Relaxed surfaces of HfY13Ge7Se7 (R3)

Miller indices refer to the conventional cell with roughly a = 10.8 Å, c = 20.2 Å. A slab's termination, or an adsorbate's site, needn't be the most stable one. Unless it was free, the lattice is the bulk crystal's, which may come from another functional.

A (3-1-24) slab with H added as an adsorbate (Ge21HHf3Se21Y39), relaxed in r2SCAN with the first 56 atoms held:
85
Lattice="9.2197 0 0 -3.5975 25.7471 0 0 0 21.3666" pbc="T T F"
Ge 3.826 1.891 6.382
Se 7.485 3.708 6.444
Ge 1.993 5.575 6.405
Se 5.639 7.403 6.45
Ge 0.174 9.278 6.369
Ge -1.678 12.967 6.367
Ge 5.625 16.662 6.393
Se 0.246 18.403 6.445
Ge 3.871 20.181 6.388
Se -1.698 22.102 6.445
Ge 2.051 23.952 6.373
Se 3.809 11.087 6.453
Y 0.987 11.992 6.547
Se 2.014 14.895 6.453
Se 0.096 0.024 6.639
Y 6.485 0.917 6.563
Y 1.116 2.833 6.607
Y 4.649 4.605 6.562
Y -0.713 6.532 6.59
Y 2.82 8.286 6.601
Y 6.673 10.215 6.589
Y 4.814 13.895 6.609
Y -0.871 15.664 6.551
Y -2.655 19.317 6.574
Y 1.173 21.215 6.6
Y 4.687 22.959 6.575
Y -0.664 24.918 6.609
Hf 3.131 17.609 6.757
Y 3.772 1.86 9.334
Y 1.889 5.516 9.349
Y 0.079 9.205 9.315
Y -1.758 12.894 9.34
Ge 2.959 17.544 9.312
Y 1.948 23.945 9.332
Se 6.667 0.943 9.386
Ge 1.039 2.727 9.409
Se 4.731 4.648 9.404
Ge -0.798 6.487 9.387
Y 5.729 7.454 9.449
Ge 6.615 10.164 9.388
Se 1.082 12.003 9.389
Ge 4.766 13.842 9.411
Y 2.081 14.801 9.439
Se -0.759 15.698 9.391
Y 5.641 16.562 9.375
Y 0.251 18.493 9.435
Se -2.582 19.368 9.399
Y 3.805 20.285 9.352
Ge 1.106 21.222 9.394
Se 4.826 23.146 9.396
Ge -0.798 24.922 9.419
Y 7.566 3.758 9.454
Se 2.904 8.322 9.5
Y 3.916 11.107 9.452
Y -1.599 22.165 9.463
Hf 0.315 0.157 9.555
Y 6.669 1.048 12.205
Y 0.988 2.831 12.198
Y -0.843 6.489 12.194
Y 6.588 10.137 12.185
Y 1.183 12.022 12.238
Y 4.697 13.783 12.201
Y -0.651 15.732 12.234
Y 2.877 17.487 12.152
Y -2.481 19.412 12.242
Y 1.047 21.173 12.192
Y 4.909 23.096 12.209
Y -0.772 24.851 12.21
Ge 0.117 0.074 12.252
Y 4.818 4.721 12.254
Se 2.024 5.627 12.291
Se 0.23 9.255 12.279
Se 3.902 20.303 12.331
Se 2.078 23.998 12.343
Se 3.838 1.916 12.359
Ge 7.486 3.744 12.415
Ge 5.615 7.443 12.416
Hf 3.142 8.436 12.351
Ge 3.838 11.008 12.416
Se -1.65 12.934 12.35
Ge 1.998 14.751 12.387
Se 5.723 16.616 12.355
Ge 0.178 18.437 12.389
Ge -1.671 22.13 12.43
H 2.681 8.206 14.111

A (3-1-24) slab with H added as an adsorbate (Ge21HHf3Se21Y39), relaxed in r2SCAN with the first 56 atoms held:
85
Lattice="9.2197 0 0 -3.5975 25.7471 0 0 0 21.3666" pbc="T T F"
Ge 7.476 3.746 6.433
Ge 5.557 7.456 6.434
Ge 3.812 10.957 6.435
Ge -1.67 22.127 6.431
Se 3.833 1.922 6.503
Se 2.026 5.7 6.528
Se 0.278 9.219 6.534
Se -1.663 12.918 6.506
Ge 1.991 14.739 6.466
Se 5.718 16.606 6.51
Ge 0.176 18.431 6.473
Se 3.9 20.3 6.532
Se 2.077 23.998 6.524
Ge 0.117 0.078 6.605
Y 4.805 4.707 6.628
Y 1.162 12.027 6.643
Y -0.661 15.732 6.635
Y -2.486 19.411 6.627
Y 6.664 1.042 6.665
Y 0.977 2.826 6.67
Y -0.872 6.476 6.684
Y 6.569 10.132 6.697
Y 4.683 13.778 6.669
Y 2.873 17.483 6.717
Y 1.045 21.169 6.675
Y 4.907 23.095 6.66
Y -0.776 24.848 6.657
Hf 3.126 8.434 6.765
Hf 0.315 0.157 9.312
Y 7.566 3.758 9.412
Y 5.729 7.454 9.417
Se 2.904 8.322 9.367
Y 3.916 11.107 9.415
Y 2.081 14.801 9.428
Y 0.251 18.493 9.431
Y -1.599 22.165 9.403
Ge -0.798 24.922 9.448
Se 6.667 0.943 9.481
Y 3.772 1.86 9.533
Ge 1.039 2.727 9.458
Se 4.731 4.648 9.463
Y 1.889 5.516 9.517
Ge -0.798 6.487 9.479
Ge 6.615 10.164 9.478
Se 1.082 12.003 9.478
Y -1.758 12.894 9.526
Ge 4.766 13.842 9.456
Se -0.759 15.698 9.476
Y 5.641 16.562 9.492
Se -2.582 19.368 9.467
Y 3.805 20.285 9.514
Ge 1.106 21.222 9.473
Se 4.826 23.146 9.471
Y 1.948 23.945 9.535
Y 0.079 9.205 9.552
Ge 2.959 17.544 9.555
Hf 3.132 17.612 12.109
Se 0.093 0.024 12.231
Y 2.814 8.271 12.234
Y 6.483 0.917 12.303
Y 1.111 2.825 12.258
Y 4.646 4.602 12.302
Y -0.718 6.527 12.259
Y 6.588 10.23 12.274
Y 1.017 12.086 12.313
Y 4.814 13.901 12.255
Y -0.88 15.673 12.312
Y -2.655 19.32 12.292
Y 1.174 21.215 12.266
Y 4.687 22.96 12.291
Y -0.662 24.917 12.258
Se 7.485 3.72 12.429
Se 5.618 7.411 12.418
Se 3.786 11.092 12.432
Se 2.016 14.903 12.426
Se 0.249 18.4 12.423
Se -1.697 22.102 12.423
Ge 3.824 1.895 12.489
Ge 1.988 5.57 12.463
Ge -1.673 12.952 12.501
Ge 5.629 16.659 12.477
Ge 3.873 20.181 12.482
Ge 2.051 23.953 12.494
Ge 0.106 9.372 12.555
H 0.801 8.048 13.259

A (3-1-24) slab with H added as an adsorbate (Ge21HHf3Se21Y39), relaxed in r2SCAN with the first 56 atoms held:
85
Lattice="9.2197 0 0 -3.5975 25.7471 0 0 0 21.3666" pbc="T T F"
Ge 3.826 1.891 6.382
Se 7.485 3.708 6.444
Ge 1.993 5.575 6.405
Se 5.639 7.403 6.45
Ge 0.174 9.278 6.369
Ge -1.678 12.967 6.367
Ge 5.625 16.662 6.393
Se 0.246 18.403 6.445
Ge 3.871 20.181 6.388
Se -1.698 22.102 6.445
Ge 2.051 23.952 6.373
Se 3.809 11.087 6.453
Y 0.987 11.992 6.547
Se 2.014 14.895 6.453
Se 0.096 0.024 6.639
Y 6.485 0.917 6.563
Y 1.116 2.833 6.607
Y 4.649 4.605 6.562
Y -0.713 6.532 6.59
Y 2.82 8.286 6.601
Y 6.673 10.215 6.589
Y 4.814 13.895 6.609
Y -0.871 15.664 6.551
Y -2.655 19.317 6.574
Y 1.173 21.215 6.6
Y 4.687 22.959 6.575
Y -0.664 24.918 6.609
Hf 3.131 17.609 6.757
Y 3.772 1.86 9.334
Y 1.889 5.516 9.349
Y 0.079 9.205 9.315
Y -1.758 12.894 9.34
Ge 2.959 17.544 9.312
Y 1.948 23.945 9.332
Se 6.667 0.943 9.386
Ge 1.039 2.727 9.409
Se 4.731 4.648 9.404
Ge -0.798 6.487 9.387
Y 5.729 7.454 9.449
Ge 6.615 10.164 9.388
Se 1.082 12.003 9.389
Ge 4.766 13.842 9.411
Y 2.081 14.801 9.439
Se -0.759 15.698 9.391
Y 5.641 16.562 9.375
Y 0.251 18.493 9.435
Se -2.582 19.368 9.399
Y 3.805 20.285 9.352
Ge 1.106 21.222 9.394
Se 4.826 23.146 9.396
Ge -0.798 24.922 9.419
Y 7.566 3.758 9.454
Se 2.904 8.322 9.5
Y 3.916 11.107 9.452
Y -1.599 22.165 9.463
Hf 0.315 0.157 9.555
Hf 3.131 8.433 12.101
Y 2.872 17.475 12.126
Y 6.667 1.049 12.201
Y 0.979 2.83 12.197
Y 4.806 4.708 12.239
Y -0.872 6.479 12.183
Y 6.568 10.133 12.17
Y 1.161 12.017 12.221
Y 4.684 13.778 12.194
Y -0.659 15.726 12.212
Y -2.572 19.43 12.231
Y 1.074 21.246 12.189
Y 4.908 23.103 12.202
Y -0.777 24.857 12.206
Ge 0.12 0.077 12.266
Se 2.028 5.706 12.34
Se 0.273 9.223 12.336
Se 3.833 1.923 12.367
Ge 7.478 3.749 12.435
Ge 5.559 7.458 12.433
Ge 3.81 10.961 12.437
Se -1.661 12.936 12.36
Ge 1.99 14.736 12.404
Se 5.705 16.615 12.366
Se 3.879 20.312 12.352
Ge -1.667 22.114 12.439
Se 2.083 24.014 12.357
Ge 0.127 18.529 12.452
H 0.805 17.196 13.17
